Relaxed structures from a DFT study of Au on Mo's site at the 1/2⟨111⟩ screw dislocation in Mo (Im-3m)

They can include metastable forms and reference structures, such as a clean host or a free molecule. Learned potentials proposed many of the starting structures, and made any amorphous part.

The defect in the dipole's cell (AuMo692), relaxed in PBEsol with the first 510 atoms held:
693
Lattice="26.8772 -24.396 1.3538 26.8772 24.396 -1.3538 0 0 8.1315" pbc="T T T"
Mo 27.551 21.079 -1.038
Mo 37.763 12.198 -0.619
Mo 18.612 9.994 -0.378
Mo 33.944 9.976 -0.445
Mo 33.944 14.419 -0.445
Mo 18.619 5.584 -0.28
Mo 22.465 7.778 -0.258
Mo 30.125 7.75 -0.296
Mo 26.304 9.98 -0.275
Mo 22.466 12.197 -0.3
Mo 30.128 12.197 -0.337
Mo 26.304 14.414 -0.275
Mo 22.464 16.616 -0.258
Mo 30.125 16.645 -0.294
Mo 30.104 3.303 -0.164
Mo 26.291 5.543 -0.197
Mo 26.291 18.851 -0.195
Mo 30.104 21.093 -0.162
Mo 18.591 1.157 -0.052
Mo 9.552 3.385 -0.087
Mo 22.445 3.35 -0.132
Mo 26.25 1.105 -0.048
Mo 26.25 23.29 -0.046
Mo 9.573 7.785 0.066
Mo 18.54 -3.298 0.217
Mo 14.756 -1.093 0.219
Mo 40.31 7.77 0.152
Mo 13.46 5.582 0.335
Mo 13.452 9.99 0.295
Mo 36.489 9.981 0.348
Mo 36.489 14.414 0.348
Mo 4.481 -1.073 0.375
Mo 50.574 -1.123 0.409
Mo 14.707 -5.544 0.492
Mo 8.275 1.167 0.533
Mo 17.328 7.789 0.514
Mo 32.672 7.75 0.537
Mo 32.672 12.197 0.495
Mo 32.671 16.646 0.538
Mo 4.43 3.369 0.609
Mo 21.183 9.991 0.593
Mo 28.854 9.975 0.601
Mo 25.027 12.197 0.622
Mo 21.183 14.403 0.593
Mo 28.854 14.42 0.602
Mo 10.887 -7.77 0.749
Mo 13.476 1.164 0.683
Mo 17.332 3.379 0.684
Mo 28.844 5.531 0.683
Mo 46.68 5.524 0.719
Mo 21.181 5.573 0.682
Mo 25.023 7.767 0.661
Mo 25.022 16.627 0.661
Mo 28.843 18.864 0.685
Mo 10.882 -3.336 0.824
Mo 28.804 1.088 0.845
Mo 24.998 3.333 0.777
Mo 8.274 5.585 0.841
Mo 24.997 21.062 0.779
Mo 24.946 -1.106 0.948
Mo 21.143 1.14 0.86
Mo 42.856 7.758 0.922
Mo 7.066 -5.528 0.996
Mo 17.288 -1.068 1.019
Mo 24.905 -18.852 1.096
Mo 24.905 -5.544 1.097
Mo 21.092 -3.304 1.065
Mo 12.16 3.405 1.129
Mo 12.16 7.783 1.13
Mo 39.037 9.986 1.128
Mo 32.578 -18.811 1.182
Mo 21.071 -16.646 1.194
Mo 28.732 -16.617 1.158
Mo 24.893 -14.415 1.175
Mo 21.069 -12.198 1.237
Mo 28.731 -12.198 1.2
Mo 24.893 -9.98 1.175
Mo 21.071 -7.75 1.196
Mo 28.732 -7.779 1.159
Mo 7.031 -1.067 1.238
Mo 17.253 -14.42 1.345
Mo 32.585 -14.402 1.279
Mo 17.252 -9.977 1.346
Mo 17.254 -5.528 1.26
Mo 35.217 7.758 1.334
Mo 16.033 9.992 1.327
Mo 35.216 12.198 1.302
Mo 35.217 16.638 1.335
Mo 13.438 -3.337 1.432
Mo 3.176 1.141 1.397
Mo 49.269 1.088 1.41
Mo 16.046 5.584 1.418
Mo 31.4 9.973 1.448
Mo 31.4 14.422 1.449
Mo 13.434 -12.198 1.52
Mo 13.433 -7.771 1.506
Mo 31.394 5.524 1.536
Mo 19.9 7.787 1.502
Mo 23.747 9.985 1.53
Mo 19.897 12.197 1.456
Mo 27.58 12.197 1.513
Mo 23.747 14.409 1.53
Mo 31.394 18.871 1.538
Mo 10.846 1.166 1.581
Mo 6.988 3.379 1.576
Mo 19.891 3.368 1.649
Mo 23.737 5.558 1.61
Mo 27.576 7.757 1.552
Mo 27.576 16.637 1.553
Mo 23.736 18.836 1.611
Mo 16.045 1.166 1.726
Mo 27.551 3.316 1.671
Mo 27.551 21.079 1.672
Mo 27.5 -23.273 1.845
Mo 9.613 -5.544 1.763
Mo 27.5 -1.123 1.845
Mo 23.697 1.122 1.766
Mo 23.645 -21.079 1.938
Mo 23.645 -3.317 1.94
Mo 19.838 -1.074 1.882
Mo 10.861 5.582 1.923
Mo 41.585 9.981 1.909
Mo 27.46 -18.837 2
Mo 27.46 -5.559 2.001
Mo 5.78 -3.297 2.04
Mo 9.564 -1.092 2.039
Mo 23.621 -16.638 2.058
Mo 31.297 -16.608 2.109
Mo 27.449 -14.409 2.081
Mo 23.616 -12.198 2.098
Mo 27.449 -9.986 2.081
Mo 23.62 -7.758 2.059
Mo 19.802 -5.525 2.075
Mo 15.989 -3.308 2.129
Mo 37.763 7.77 2.105
Mo 37.763 12.198 2.091
Mo 19.796 -14.423 2.162
Mo 31.3 -12.198 2.155
Mo 19.796 -9.974 2.163
Mo 1.927 -1.089 2.201
Mo 14.747 7.785 2.193
Mo 35.164 -14.403 2.285
Mo 15.981 -12.198 2.309
Mo 15.98 -7.759 2.277
Mo 51.823 1.105 2.303
Mo 5.729 1.157 2.31
Mo 14.768 3.384 2.347
Mo 18.612 9.994 2.332
Mo 33.944 9.976 2.265
Mo 33.944 14.419 2.266
Mo 47.969 3.303 2.419
Mo 18.619 5.584 2.431
Mo 30.125 7.75 2.415
Mo 26.304 9.98 2.436
Mo 22.466 12.197 2.411
Mo 30.128 12.197 2.373
Mo 26.304 14.414 2.436
Mo 30.125 16.645 2.417
Mo 12.16 -9.986 2.483
Mo 12.16 -5.555 2.483
Mo 12.159 -1.109 2.486
Mo 30.104 3.303 2.546
Mo 26.291 5.543 2.514
Mo 22.465 7.778 2.452
Mo 22.464 16.616 2.452
Mo 26.291 18.851 2.515
Mo 30.104 21.093 2.549
Mo 9.552 3.385 2.624
Mo 22.445 3.35 2.579
Mo 26.25 1.105 2.663
Mo 18.591 1.157 2.659
Mo 26.25 23.29 2.665
Mo 26.199 -21.062 2.832
Mo 8.331 -3.307 2.838
Mo 26.198 -3.333 2.834
Mo 22.392 -1.089 2.766
Mo 9.573 7.785 2.777
Mo 22.353 -18.865 2.926
Mo 30.016 -18.822 2.929
Mo 26.174 -16.628 2.949
Mo 26.174 -7.768 2.95
Mo 22.352 -5.531 2.928
Mo 18.54 -3.298 2.928
Mo 14.756 -1.093 2.93
Mo 40.31 7.77 2.862
Mo 22.342 -14.42 3.009
Mo 30.013 -14.404 3.018
Mo 26.17 -12.198 2.989
Mo 22.342 -9.975 3.01
Mo 30.013 -9.992 3.018
Mo 13.46 5.582 3.046
Mo 13.452 9.99 3.005
Mo 18.525 -16.647 3.072
Mo 33.869 -16.606 3.099
Mo 18.525 -12.198 3.116
Mo 18.525 -7.75 3.074
Mo 4.481 -1.073 3.086
Mo 50.574 -1.123 3.12
Mo 36.489 9.981 3.058
Mo 36.489 14.414 3.059
Mo 14.707 -5.544 3.203
Mo 8.275 1.167 3.243
Mo 17.328 7.789 3.224
Mo 32.672 7.75 3.247
Mo 32.672 12.197 3.205
Mo 32.671 16.646 3.249
Mo 37.745 -14.406 3.317
Mo 14.708 -9.982 3.263
Mo 4.43 3.369 3.32
Mo 21.183 9.991 3.303
Mo 28.854 9.975 3.312
Mo 25.027 12.197 3.332
Mo 21.183 14.403 3.303
Mo 28.854 14.42 3.313
Mo 13.476 1.164 3.394
Mo 17.332 3.379 3.394
Mo 28.844 5.531 3.393
Mo 46.68 5.524 3.429
Mo 21.181 5.573 3.393
Mo 25.023 7.767 3.371
Mo 25.022 16.627 3.372
Mo 28.844 18.864 3.396
Mo 10.887 -7.77 3.459
Mo 10.882 -3.336 3.535
Mo 24.998 3.333 3.488
Mo 24.997 21.062 3.489
Mo 21.143 1.14 3.571
Mo 28.804 1.088 3.556
Mo 8.274 5.585 3.552
Mo 42.856 7.758 3.633
Mo 28.753 -21.045 3.743
Mo 7.066 -5.528 3.707
Mo 17.288 -1.068 3.73
Mo 24.946 -1.106 3.658
Mo 24.905 -18.852 3.806
Mo 24.905 -5.544 3.808
Mo 21.092 -3.304 3.775
Mo 12.16 3.405 3.839
Mo 12.16 7.783 3.84
Mo 39.037 9.986 3.839
Mo 32.578 -18.811 3.893
Mo 21.071 -16.646 3.905
Mo 28.732 -16.617 3.869
Mo 24.893 -14.415 3.885
Mo 21.069 -12.198 3.948
Mo 28.731 -12.198 3.911
Mo 24.893 -9.98 3.886
Mo 21.071 -7.75 3.906
Mo 28.732 -7.779 3.869
Mo 7.031 -1.067 3.949
Mo 32.585 -14.402 3.989
Mo 17.254 -5.528 3.97
Mo 35.217 7.758 4.045
Mo 16.033 9.992 4.037
Mo 35.216 12.198 4.013
Mo 35.217 16.638 4.045
Mo 17.253 -14.42 4.055
Mo 17.253 -9.977 4.056
Mo 13.438 -3.337 4.143
Mo 3.176 1.141 4.108
Mo 49.269 1.088 4.12
Mo 16.046 5.584 4.129
Mo 13.434 -12.198 4.23
Mo 13.433 -7.771 4.217
Mo 31.394 5.524 4.246
Mo 19.9 7.787 4.213
Mo 23.747 9.985 4.24
Mo 31.4 9.973 4.158
Mo 19.897 12.197 4.166
Mo 27.58 12.197 4.223
Mo 23.747 14.409 4.24
Mo 31.4 14.422 4.159
Mo 31.394 18.871 4.248
Mo 10.846 1.166 4.292
Mo 6.988 3.379 4.286
Mo 23.737 5.558 4.321
Mo 27.576 7.757 4.262
Mo 27.576 16.637 4.264
Mo 23.736 18.836 4.321
Mo 16.045 1.166 4.437
Mo 27.551 3.316 4.381
Mo 19.891 3.368 4.359
Mo 27.551 21.079 4.383
Mo 9.613 -5.544 4.473
Mo 23.697 1.122 4.476
Mo 27.5 -23.273 4.556
Mo 23.645 -21.079 4.649
Mo 19.838 -1.074 4.593
Mo 27.5 -1.123 4.556
Mo 10.861 5.582 4.634
Mo 41.585 9.981 4.619
Mo 27.46 -18.837 4.71
Mo 27.46 -5.559 4.711
Mo 23.645 -3.317 4.651
Mo 9.564 -1.092 4.749
Mo 23.621 -16.638 4.768
Mo 31.297 -16.608 4.82
Mo 27.449 -14.409 4.792
Mo 23.616 -12.198 4.809
Mo 27.449 -9.986 4.792
Mo 23.62 -7.758 4.77
Mo 19.802 -5.525 4.785
Mo 5.78 -3.298 4.751
Mo 15.989 -3.308 4.839
Mo 37.763 7.77 4.815
Mo 37.763 12.198 4.802
Mo 19.796 -14.423 4.873
Mo 31.3 -12.198 4.865
Mo 19.796 -9.974 4.874
Mo 1.927 -1.089 4.911
Mo 14.747 7.785 4.903
Mo 35.164 -14.403 4.996
Mo 15.981 -12.198 5.019
Mo 15.98 -7.759 4.987
Mo 51.823 1.105 5.013
Mo 5.729 1.157 5.021
Mo 18.612 9.994 5.043
Mo 33.944 9.976 4.976
Mo 33.944 14.419 4.976
Mo 47.969 3.303 5.129
Mo 14.768 3.384 5.058
Mo 18.619 5.584 5.141
Mo 30.125 7.75 5.125
Mo 26.304 9.98 5.146
Mo 22.466 12.197 5.121
Mo 30.128 12.197 5.084
Mo 26.304 14.414 5.146
Mo 30.125 16.645 5.127
Mo 12.16 -9.986 5.193
Mo 12.16 -5.555 5.193
Mo 12.159 -1.109 5.196
Mo 26.291 5.543 5.224
Mo 22.465 7.778 5.163
Mo 22.464 16.616 5.163
Mo 26.291 18.851 5.226
Mo 30.104 3.303 5.257
Mo 9.552 3.385 5.334
Mo 22.445 3.35 5.289
Mo 30.104 21.093 5.259
Mo 26.25 1.105 5.373
Mo 18.591 1.157 5.369
Mo 26.25 23.29 5.375
Mo 26.199 -21.062 5.543
Mo 8.331 -3.307 5.549
Mo 26.198 -3.333 5.544
Mo 22.392 -1.089 5.476
Mo 9.573 7.785 5.487
Mo 22.353 -18.865 5.636
Mo 30.016 -18.822 5.64
Mo 22.352 -5.531 5.639
Mo 18.54 -3.298 5.638
Mo 14.756 -1.093 5.64
Mo 40.31 7.77 5.573
Mo 26.174 -16.628 5.66
Mo 22.342 -14.42 5.719
Mo 30.013 -14.404 5.729
Mo 26.17 -12.198 5.7
Mo 22.342 -9.975 5.72
Mo 30.013 -9.992 5.729
Mo 26.174 -7.768 5.661
Mo 13.452 9.99 5.716
Mo 18.525 -16.647 5.783
Mo 33.869 -16.606 5.809
Mo 18.525 -12.198 5.827
Mo 18.525 -7.75 5.785
Mo 4.481 -1.073 5.796
Mo 50.574 -1.123 5.83
Mo 13.46 5.582 5.756
Mo 36.489 9.981 5.769
Mo 36.489 14.414 5.769
Mo 14.707 -5.544 5.913
Mo 17.328 7.789 5.935
Mo 32.672 12.197 5.916
Mo 37.745 -14.406 6.027
Mo 14.708 -9.982 5.973
Mo 8.275 1.167 5.954
Mo 4.43 3.369 6.03
Mo 32.672 7.75 5.958
Mo 21.183 9.991 6.014
Mo 28.854 9.975 6.022
Mo 25.027 12.197 6.043
Mo 21.183 14.403 6.014
Mo 28.854 14.42 6.024
Mo 32.671 16.646 5.96
Mo 13.476 1.164 6.105
Mo 17.332 3.379 6.105
Mo 28.844 5.531 6.104
Mo 46.68 5.524 6.14
Mo 21.181 5.573 6.103
Mo 25.023 7.767 6.082
Mo 25.022 16.627 6.083
Mo 28.844 18.864 6.107
Mo 10.887 -7.77 6.17
Mo 10.882 -3.336 6.245
Mo 24.998 3.333 6.198
Mo 24.997 21.062 6.2
Mo 21.143 1.14 6.281
Mo 28.804 1.088 6.266
Mo 8.274 5.585 6.262
Mo 42.856 7.758 6.343
Mo 7.066 -5.528 6.417
Mo 17.288 -1.068 6.44
Mo 24.946 -1.106 6.369
Mo 28.753 -21.045 6.454
Mo 24.905 -18.852 6.517
Mo 24.905 -5.544 6.518
Mo 21.092 -3.304 6.486
Mo 39.037 9.986 6.549
Mo 32.578 -18.811 6.603
Mo 21.071 -16.646 6.615
Mo 28.732 -16.617 6.579
Mo 24.893 -14.415 6.596
Mo 28.731 -12.198 6.621
Mo 24.893 -9.98 6.596
Mo 21.071 -7.75 6.617
Mo 28.732 -7.779 6.58
Mo 12.16 3.405 6.55
Mo 12.16 7.783 6.551
Mo 32.585 -14.402 6.7
Mo 21.069 -12.198 6.658
Mo 17.254 -5.528 6.681
Mo 7.031 -1.067 6.659
Mo 16.033 9.992 6.748
Mo 35.216 12.198 6.724
Mo 17.253 -14.42 6.766
Mo 17.253 -9.977 6.767
Mo 3.176 1.141 6.819
Mo 49.269 1.088 6.83
Mo 16.046 5.584 6.839
Mo 35.217 7.758 6.756
Mo 35.217 16.638 6.756
Mo 13.434 -12.198 6.941
Mo 13.433 -7.771 6.927
Mo 13.438 -3.337 6.854
Mo 19.9 7.787 6.924
Mo 31.4 9.973 6.869
Mo 19.897 12.197 6.877
Mo 27.58 12.197 6.934
Mo 31.4 14.422 6.87
Mo 10.846 1.166 7.003
Mo 6.988 3.379 6.997
Mo 31.394 5.524 6.957
Mo 23.737 5.558 7.032
Mo 27.576 7.757 6.973
Mo 23.747 9.985 6.951
Mo 23.747 14.409 6.951
Mo 27.576 16.637 6.974
Mo 23.736 18.836 7.032
Mo 31.394 18.871 6.959
Mo 16.045 1.166 7.148
Mo 27.551 3.316 7.092
Mo 19.891 3.368 7.07
Mo 9.613 -5.544 7.184
Mo 23.697 1.122 7.187
Mo 27.5 -23.273 7.266
Mo 19.838 -1.074 7.304
Mo 27.5 -1.123 7.266
Mo 10.861 5.582 7.345
Mo 41.585 9.981 7.329
Mo 23.645 -21.079 7.359
Mo 27.46 -18.837 7.421
Mo 27.46 -5.559 7.421
Mo 23.645 -3.317 7.361
Mo 23.621 -16.638 7.479
Mo 31.297 -16.608 7.53
Mo 27.449 -14.409 7.502
Mo 23.616 -12.198 7.519
Mo 27.449 -9.986 7.502
Mo 23.62 -7.758 7.48
Mo 19.802 -5.525 7.496
Mo 5.78 -3.297 7.462
Mo 15.989 -3.308 7.55
Mo 9.564 -1.092 7.46
Mo 37.763 7.77 7.526
Mo 19.796 -14.423 7.583
Mo 31.3 -12.198 7.575
Mo 19.796 -9.974 7.584
Mo 1.927 -1.089 7.622
Mo 14.747 7.785 7.614
Mo 35.164 -14.403 7.705
Mo 15.981 -12.198 7.729
Mo 15.98 -7.759 7.698
Mo 51.823 1.105 7.724
Mo 5.729 1.157 7.732
Mo 47.969 3.303 7.84
Mo 14.768 3.384 7.769
Mo 12.16 -9.986 7.904
Mo 12.16 -5.555 7.904
Mo 12.159 -1.109 7.907
Mo 22.392 -1.089 8.187
Mo 26.199 -21.062 8.253
Mo 22.353 -18.865 8.346
Mo 22.352 -5.531 8.349
Mo 8.33 -3.307 8.26
Mo 26.198 -3.333 8.254
Mo 30.016 -18.822 8.35
Mo 26.174 -16.628 8.37
Mo 22.342 -14.42 8.429
Mo 30.013 -14.404 8.439
Mo 26.17 -12.198 8.41
Mo 22.342 -9.975 8.43
Mo 30.013 -9.992 8.439
Mo 26.174 -7.768 8.371
Mo 18.525 -16.647 8.493
Mo 33.869 -16.606 8.519
Mo 18.525 -12.198 8.537
Mo 18.525 -7.75 8.495
Mo 37.745 -14.406 8.737
Mo 14.708 -9.982 8.684
Mo 28.753 -21.045 9.164
Mo 14.743 12.194 -0.551
Mo 18.617 14.4 -0.371
Mo 44.133 5.532 -0.066
Mo 40.273 -1.124 0.157
Mo 40.31 3.339 0.162
Mo 46.754 -3.366 0.347
Mo 36.488 5.548 0.398
Mo 37.756 -5.671 0.487
Mo 17.324 12.194 0.469
Mo 37.74 -9.997 0.577
Mo 42.892 -1.129 0.607
Mo 36.468 1.109 0.55
Mo 46.705 1.076 0.577
Mo 32.655 3.303 0.651
Mo 21.178 18.823 0.703
Mo 41.643 -7.817 0.842
Mo 32.623 -1.15 0.854
Mo 42.86 3.317 0.866
Mo 36.486 -3.386 0.965
Mo 28.76 -3.349 1.009
Mo 32.587 -5.583 1.106
Mo 45.494 -5.584 1.111
Mo 41.625 -3.377 1.136
Mo 39.037 5.556 1.145
Mo 49.315 -3.349 1.241
Mo 39.032 1.118 1.208
Mo 32.58 -9.996 1.256
Mo 16.042 14.394 1.332
Mo 36.451 -12.201 1.437
Mo 36.432 -7.81 1.359
Mo 45.444 -1.153 1.398
Mo 35.207 3.318 1.434
Mo 19.905 16.608 1.515
Mo 40.333 -10.004 1.641
Mo 45.413 3.301 1.62
Mo 40.373 -5.66 1.685
Mo 35.18 -1.147 1.673
Mo 31.363 1.077 1.684
Mo 41.587 1.113 1.812
Mo 44.213 -7.797 1.885
Mo 31.323 -3.364 1.894
Mo 41.585 5.549 1.886
Mo 31.295 -7.788 2.079
Mo 35.156 -5.591 2.07
Mo 44.199 -3.382 2.137
Mo 39.039 -3.484 2.176
Mo 37.759 3.338 2.168
Mo 14.742 12.193 2.159
Mo 35.155 -9.997 2.253
Mo 48.009 -1.14 2.251
Mo 33.941 5.531 2.336
Mo 18.618 14.399 2.339
Mo 37.726 -1.134 2.417
Mo 39.034 -12.202 2.474
Mo 39.038 -7.808 2.456
Mo 33.921 1.08 2.493
Mo 44.147 1.084 2.504
Mo 44.133 5.532 2.645
Mo 30.061 -1.138 2.71
Mo 42.943 -5.599 2.822
Mo 33.894 -3.372 2.775
Mo 40.31 -1.106 2.842
Mo 30.021 -5.572 2.895
Mo 40.312 3.336 2.871
Mo 33.862 -7.793 3.042
Mo 33.873 -12.199 3.131
Mo 46.756 -3.365 3.057
Mo 36.488 5.547 3.109
Mo 37.726 -5.609 3.164
Mo 36.475 1.104 3.246
Mo 17.324 12.196 3.181
Mo 37.736 -9.997 3.29
Mo 42.907 -1.134 3.314
Mo 46.705 1.076 3.288
Mo 32.654 3.303 3.36
Mo 21.178 18.823 3.413
Mo 41.632 -7.793 3.555
Mo 32.618 -1.149 3.561
Mo 42.863 3.319 3.578
Mo 36.413 -3.362 3.688
Mo 28.76 -3.349 3.719
Mo 32.583 -5.583 3.816
Mo 45.494 -5.583 3.825
Mo 41.642 -3.389 3.839
Mo 39.034 1.143 3.911
Mo 39.037 5.555 3.856
Mo 32.579 -9.994 3.968
Mo 49.315 -3.349 3.951
Mo 16.041 14.395 4.038
Mo 36.452 -12.201 4.148
Mo 36.448 -7.78 4.075
Mo 45.452 -1.151 4.109
Mo 35.206 3.319 4.141
Mo 19.905 16.608 4.225
Mo 45.413 3.302 4.331
Mo 40.33 -9.995 4.35
Mo 40.32 -5.59 4.382
Mo 35.166 -1.131 4.38
Mo 31.361 1.078 4.394
Mo 41.589 1.112 4.526
Mo 44.215 -7.796 4.596
Mo 31.319 -3.364 4.603
Mo 41.585 5.549 4.596
Mo 38.96 -3.3 4.74
Mo 31.294 -7.786 4.79
Mo 35.152 -5.58 4.785
Mo 44.199 -3.381 4.856
Mo 37.758 3.336 4.88
Mo 14.743 12.193 4.869
Mo 35.157 -9.993 4.961
Mo 48.01 -1.14 4.962
Mo 33.939 5.532 5.047
Mo 18.619 14.398 5.049
Mo 37.694 -1.049 5.107
Mo 39.035 -12.2 5.184
Mo 39.03 -7.789 5.159
Mo 33.914 1.087 5.202
Mo 44.142 1.079 5.215
Mo 30.061 -1.139 5.421
Mo 44.133 5.533 5.355
Mo 42.926 -5.589 5.528
Mo 33.861 -3.371 5.494
Mo 40.329 -1.09 5.542
Mo 30.02 -5.571 5.607
Mo 40.313 3.338 5.585
Mo 33.873 -12.199 5.842
Mo 33.864 -7.789 5.752
Mo 46.752 -3.365 5.769
Mo 36.488 5.546 5.819
Mo 37.742 -5.551 5.89
Mo 17.325 12.194 5.891
Mo 37.739 -9.993 5.998
Mo 42.908 -1.148 6.022
Mo 36.461 1.123 5.961
Mo 46.705 1.076 5.998
Mo 32.655 3.304 6.071
Mo 21.179 18.823 6.124
Mo 41.637 -7.808 6.252
Mo 32.62 -1.147 6.275
Mo 42.861 3.317 6.288
Mo 28.758 -3.349 6.431
Mo 36.403 -3.312 6.363
Mo 32.586 -5.582 6.529
Mo 45.495 -5.586 6.536
Mo 41.582 -3.403 6.542
Mo 39.025 1.135 6.633
Mo 39.037 5.555 6.566
Mo 32.581 -9.994 6.678
Mo 49.314 -3.349 6.662
Mo 16.041 14.395 6.749
Mo 36.446 -7.784 6.773
Mo 45.447 -1.152 6.825
Mo 36.452 -12.199 6.857
Mo 35.207 3.318 6.856
Mo 19.905 16.607 6.936
Mo 45.413 3.3 7.042
Mo 40.331 -10.001 7.057
Mo 40.368 -5.676 7.103
Mo 35.16 -1.121 7.092
Mo 31.361 1.079 7.106
Mo 41.579 1.105 7.242
Mo 44.214 -7.795 7.304
Mo 31.32 -3.363 7.316
Mo 41.586 5.55 7.307
Mo 31.296 -7.786 7.5
Mo 35.155 -5.586 7.493
Au 38.95 -3.425 7.522
Mo 44.182 -3.385 7.557
Mo 37.761 3.336 7.592
Mo 35.156 -9.996 7.671
Mo 48.007 -1.139 7.673
Mo 37.686 -1.059 7.811
Mo 33.939 5.532 7.757
Mo 39.035 -12.203 7.895
Mo 39.043 -7.822 7.873
Mo 33.916 1.085 7.918
Mo 44.143 1.08 7.921
Mo 30.063 -1.139 8.132
Mo 42.934 -5.603 8.235
Mo 33.893 -3.372 8.208
Mo 30.022 -5.571 8.317
Mo 33.865 -7.791 8.461
Mo 33.872 -12.201 8.552
